Relaxed structures from a DFT study of CH3CHCHC adsorbed on Si-terminated ZrSi2(021) (axes c < a < b)

They can include metastable forms and reference structures, such as a clean host or a free molecule. Learned potentials proposed many of the starting structures, and made any amorphous part.

A slab (C4H5Si36Zr18), relaxed in rev-vdW-DF2 with the first 30 atoms held:
63
Lattice="9.9472 0 0 -3.7619 9.2084 0 0 0 25" pbc="T T F"
Si 2.498 0.55 6
Si 4.559 3.619 6
Si 6.621 6.689 6
Si 7.399 1.712 6.352
Si -0.487 4.781 6.352
Si 1.575 7.851 6.352
Zr 9.669 0.187 7.045
Zr 1.783 3.256 7.045
Zr 3.845 6.326 7.045
Zr 4.782 1.242 7.301
Zr 6.844 4.311 7.301
Zr -1.041 7.381 7.301
Si -0.833 2.787 7.994
Si 1.229 5.856 7.994
Si 3.291 8.926 7.994
Si 2.007 0.879 8.345
Si 4.068 3.949 8.345
Si 6.13 7.018 8.345
Si 5.917 2.707 9.291
Si -1.969 5.777 9.291
Si 0.093 8.846 9.291
Si 8.756 0.8 9.642
Si 0.871 3.869 9.642
Si 2.932 6.939 9.642
Zr 3.141 2.345 10.335
Zr 5.202 5.414 10.335
Zr -2.683 8.484 10.335
Zr 6.14 0.33 10.591
Zr 8.202 3.4 10.591
Zr 0.316 6.469 10.591
Si 0.511 1.881 11.25
Si 2.579 4.955 11.283
Si 4.628 8.02 11.272
Si -0.392 9.17 11.642
Si 5.394 3.057 11.65
Si -2.488 6.133 11.683
Si 7.22 1.819 12.566
Si -0.662 4.916 12.605
Si 1.412 7.93 12.615
Si 2.277 2.921 12.947
Si 4.327 6.017 13.006
Si -3.567 9.087 13.068
Zr 4.602 1.373 13.592
Zr 6.584 4.454 13.639
Zr -1.251 7.553 13.661
Zr -0.415 2.527 13.764
Zr 1.658 5.453 13.925
Zr 3.728 8.638 13.876
Si 1.926 1.016 14.45
Si 3.941 4.061 14.472
Si 5.914 7.145 14.559
Si 7.053 1.981 14.906
Si -1.01 5.131 15.037
Si 1.195 8.066 14.95
C 0.488 4.076 15.408
C 0.485 2.894 16.131
C 1.592 1.883 16.22
H 2.556 2.414 16.352
H -0.392 2.638 16.75
H 0.455 0.276 17.161
C 1.38 0.852 17.326
H 2.216 0.138 17.37
H 1.301 1.35 18.306

A slab (C4H5Si36Zr18), relaxed in rev-vdW-DF2 with the first 30 atoms held:
63
Lattice="9.9472 0 0 -3.7619 9.2084 0 0 0 25" pbc="T T F"
Si 2.498 0.55 6
Si 4.559 3.619 6
Si 6.621 6.689 6
Si 7.399 1.712 6.352
Si -0.487 4.781 6.352
Si 1.575 7.851 6.352
Zr 9.669 0.187 7.045
Zr 1.783 3.256 7.045
Zr 3.845 6.326 7.045
Zr 4.782 1.242 7.301
Zr 6.844 4.311 7.301
Zr -1.041 7.381 7.301
Si -0.833 2.787 7.994
Si 1.229 5.856 7.994
Si 3.291 8.926 7.994
Si 2.007 0.879 8.345
Si 4.068 3.949 8.345
Si 6.13 7.018 8.345
Si 5.917 2.707 9.291
Si -1.969 5.777 9.291
Si 0.093 8.846 9.291
Si 8.756 0.8 9.642
Si 0.871 3.869 9.642
Si 2.932 6.939 9.642
Zr 3.141 2.345 10.335
Zr 5.202 5.414 10.335
Zr -2.683 8.484 10.335
Zr 6.14 0.33 10.591
Zr 8.202 3.4 10.591
Zr 0.316 6.469 10.591
Si 0.511 1.881 11.25
Si 2.579 4.955 11.283
Si 4.628 8.02 11.272
Si -0.392 9.17 11.642
Si 5.394 3.058 11.65
Si -2.489 6.132 11.683
Si 7.219 1.819 12.566
Si -0.661 4.916 12.605
Si 1.412 7.93 12.614
Si 2.277 2.921 12.948
Si 4.326 6.017 13.006
Si -3.568 9.087 13.068
Zr 4.602 1.374 13.592
Zr 6.584 4.454 13.639
Zr -1.251 7.552 13.661
Zr -0.415 2.527 13.763
Zr 1.659 5.453 13.925
Zr 3.728 8.637 13.876
Si 1.926 1.016 14.45
Si 3.94 4.06 14.472
Si 5.914 7.144 14.559
Si 7.053 1.981 14.906
Si -1.009 5.13 15.037
Si 1.195 8.066 14.95
C 0.49 4.074 15.408
C 0.485 2.893 16.132
C 1.59 1.878 16.222
H 2.555 2.407 16.359
H -0.39 2.644 16.757
H 0.443 0.275 17.159
C 1.371 0.845 17.325
H 2.202 0.126 17.368
H 1.295 1.34 18.308

A slab (C4H5Si36Zr18), relaxed in rev-vdW-DF2 with the first 30 atoms held:
63
Lattice="9.9472 0 0 -3.7619 9.2084 0 0 0 25" pbc="T T F"
Si 2.498 0.55 6
Si 4.559 3.619 6
Si 6.621 6.689 6
Si 7.399 1.712 6.352
Si -0.487 4.781 6.352
Si 1.575 7.851 6.352
Zr 9.669 0.187 7.045
Zr 1.783 3.256 7.045
Zr 3.845 6.326 7.045
Zr 4.782 1.242 7.301
Zr 6.844 4.311 7.301
Zr -1.041 7.381 7.301
Si -0.833 2.787 7.994
Si 1.229 5.856 7.994
Si 3.291 8.926 7.994
Si 2.007 0.879 8.345
Si 4.068 3.949 8.345
Si 6.13 7.018 8.345
Si 5.917 2.707 9.291
Si -1.969 5.777 9.291
Si 0.093 8.846 9.291
Si 8.756 0.8 9.642
Si 0.871 3.869 9.642
Si 2.932 6.939 9.642
Zr 3.141 2.345 10.335
Zr 5.202 5.414 10.335
Zr -2.683 8.484 10.335
Zr 6.14 0.33 10.591
Zr 8.202 3.4 10.591
Zr 0.316 6.469 10.591
Si 4.636 8.018 11.245
Si 0.516 1.886 11.28
Si 2.567 4.951 11.273
Si -2.453 6.102 11.643
Si 5.394 3.066 11.684
Si -0.431 9.197 11.652
Si 7.221 1.851 12.607
Si -0.65 4.859 12.615
Si 1.391 7.959 12.567
Si -3.551 9.059 12.95
Si 2.266 2.961 12.997
Si 4.323 6.024 13.064
Zr 4.523 1.389 13.643
Zr -1.226 7.516 13.602
Zr 6.634 4.487 13.661
Zr 3.703 8.667 13.752
Zr -0.403 2.375 13.926
Zr 1.664 5.57 13.873
Si 1.881 1 14.451
Si 6.045 7.168 14.469
Si 3.853 4.083 14.557
Si 1.234 8.125 14.908
Si 6.885 2.07 15.037
Si -0.865 4.99 14.95
C 8.374 0.979 15.411
C 4.515 9.018 16.146
C 5.504 7.867 16.241
H 4.959 7.011 16.68
H 3.632 8.875 16.793
H -2.681 9.055 16.772
C -3.235 8.177 17.14
H -2.542 7.321 17.18
H 6.373 8.4 18.166

A slab (C4H5Si36Zr18), relaxed in rev-vdW-DF2 with the first 30 atoms held:
63
Lattice="9.9472 0 0 -3.7619 9.2084 0 0 0 25" pbc="T T F"
Si 2.498 0.55 6
Si 4.559 3.619 6
Si 6.621 6.689 6
Si 7.399 1.712 6.352
Si -0.487 4.781 6.352
Si 1.575 7.851 6.352
Zr 9.669 0.187 7.045
Zr 1.783 3.256 7.045
Zr 3.845 6.326 7.045
Zr 4.782 1.242 7.301
Zr 6.844 4.311 7.301
Zr -1.041 7.381 7.301
Si -0.833 2.787 7.994
Si 1.229 5.856 7.994
Si 3.291 8.926 7.994
Si 2.007 0.879 8.345
Si 4.068 3.949 8.345
Si 6.13 7.018 8.345
Si 5.917 2.707 9.291
Si -1.969 5.777 9.291
Si 0.093 8.846 9.291
Si 8.756 0.8 9.642
Si 0.871 3.869 9.642
Si 2.932 6.939 9.642
Zr 3.141 2.345 10.335
Zr 5.202 5.414 10.335
Zr -2.683 8.484 10.335
Zr 6.14 0.33 10.591
Zr 8.202 3.4 10.591
Zr 0.316 6.469 10.591
Si 4.636 8.017 11.248
Si 0.518 1.895 11.269
Si 2.574 4.958 11.276
Si -2.457 6.1 11.644
Si 5.407 3.063 11.69
Si -0.425 9.198 11.652
Si 7.234 1.834 12.597
Si -0.643 4.854 12.607
Si 1.389 7.966 12.574
Si -3.563 9.063 12.906
Si 2.267 2.955 13.008
Si 4.323 6.008 13.088
Zr -1.222 7.507 13.587
Zr 4.536 1.39 13.656
Zr 6.634 4.498 13.665
Zr 3.693 8.651 13.755
Zr -0.393 2.364 13.917
Zr 1.664 5.567 13.878
Si 1.886 0.97 14.438
Si 6.084 7.231 14.478
Si 3.853 4.073 14.572
Si -0.862 4.969 14.946
Si 1.223 8.115 14.917
Si 6.924 2.05 15.05
C 8.27 0.858 15.365
C 9.275 0.397 16.183
C 5.865 8.13 16.251
H 4.955 7.637 16.654
H -1.974 8.271 16.818
H -0.243 1.006 16.995
C -2.91 7.823 17.19
H -2.746 6.74 17.288
H -3.101 8.231 18.196
